Relaxed structures from a DFT study of Ga on Sn's site in free-standing monolayer 1T-SnS2

They can include metastable forms and reference structures, such as a clean host or a free molecule. Learned potentials proposed many of the starting structures, and made any amorphous part.

A slab (GaS72Sn35, charge -1), relaxed in rev-vdW-DF2:
108
Lattice="22.0974 0 0 -11.0487 19.1369 0 0 0 19" pbc="T T F"
S 1.786 1.032 8.041
S 20.311 1.031 8.042
S 5.51 1.058 8.02
S 9.204 1.059 8.017
S 12.894 1.059 8.018
S 16.588 1.058 8.022
S 3.671 4.242 8.02
S 7.361 4.25 8.015
S 14.737 4.25 8.017
S 18.426 4.242 8.022
S 0 4.256 8.006
S 11.049 4.25 8.014
S -1.839 7.443 8.017
S 1.839 7.443 8.016
S 5.519 7.441 8.016
S 9.206 7.443 8.013
S 12.892 7.443 8.014
S 16.579 7.44 8.018
S -3.681 10.633 8.018
S 0 10.633 8.019
S 3.68 10.633 8.018
S 7.364 10.637 8.016
S 11.049 10.638 8.015
S 14.733 10.637 8.017
S -5.522 13.823 8.016
S -1.841 13.821 8.019
S 1.841 13.821 8.019
S 5.522 13.823 8.016
S 9.21 13.837 8.02
S 12.887 13.836 8.02
S -7.363 17.009 8.006
S -3.683 17.008 8.016
S 0 17.008 8.018
S 3.683 17.008 8.017
S 7.362 17.009 8.006
S 11.048 17.074 8.041
Ga 0 0 9.501
Sn 3.614 0 9.499
Sn 7.342 0 9.499
Sn 11.049 0 9.499
Sn 14.756 0 9.5
Sn 18.484 0 9.5
Sn -1.807 3.13 9.5
Sn 1.807 3.13 9.5
Sn 5.503 3.177 9.498
Sn 9.201 3.186 9.496
Sn 12.897 3.186 9.497
Sn 16.594 3.178 9.5
Sn -3.671 6.358 9.5
Sn 0 6.355 9.5
Sn 3.671 6.358 9.499
Sn 7.359 6.375 9.495
Sn 11.049 6.379 9.494
Sn 14.738 6.375 9.497
Sn -5.524 9.568 9.499
Sn -1.841 9.561 9.502
Sn 1.841 9.561 9.502
Sn 5.524 9.568 9.498
Sn 9.207 9.576 9.495
Sn 12.89 9.576 9.496
Sn -7.378 12.779 9.499
Sn -3.689 12.762 9.502
Sn 0 12.758 9.503
Sn 3.689 12.762 9.502
Sn 7.378 12.779 9.499
Sn 11.049 12.782 9.498
Sn -9.242 16.007 9.499
Sn -5.545 15.96 9.5
Sn -1.848 15.951 9.502
Sn 1.848 15.951 9.503
Sn 5.545 15.96 9.5
Sn 9.241 16.007 9.499
S 0 2.063 10.958
S 3.687 2.128 10.993
S 7.366 2.129 10.982
S 11.049 2.129 10.98
S 14.731 2.129 10.984
S 18.411 2.128 10.994
S -1.838 5.301 10.979
S 1.839 5.301 10.978
S 5.527 5.314 10.982
S 9.208 5.316 10.978
S 12.889 5.316 10.979
S 16.57 5.315 10.984
S -3.684 8.5 10.982
S 0 8.499 10.983
S 3.685 8.5 10.981
S 7.368 8.504 10.979
S 11.049 8.505 10.978
S 14.729 8.504 10.98
S -5.53 11.696 10.981
S -1.843 11.694 10.984
S 1.843 11.694 10.984
S 5.53 11.696 10.981
S 9.21 11.693 10.982
S 12.888 11.694 10.982
S -7.378 14.894 10.978
S -3.688 14.887 10.982
S 0 14.886 10.984
S 3.688 14.887 10.983
S 7.378 14.894 10.978
S 11.049 14.881 10.993
S -9.262 18.106 10.958
S -5.539 18.079 10.977
S -1.846 18.078 10.981
S 1.845 18.078 10.982
S 5.539 18.079 10.979
S 9.262 18.105 10.959
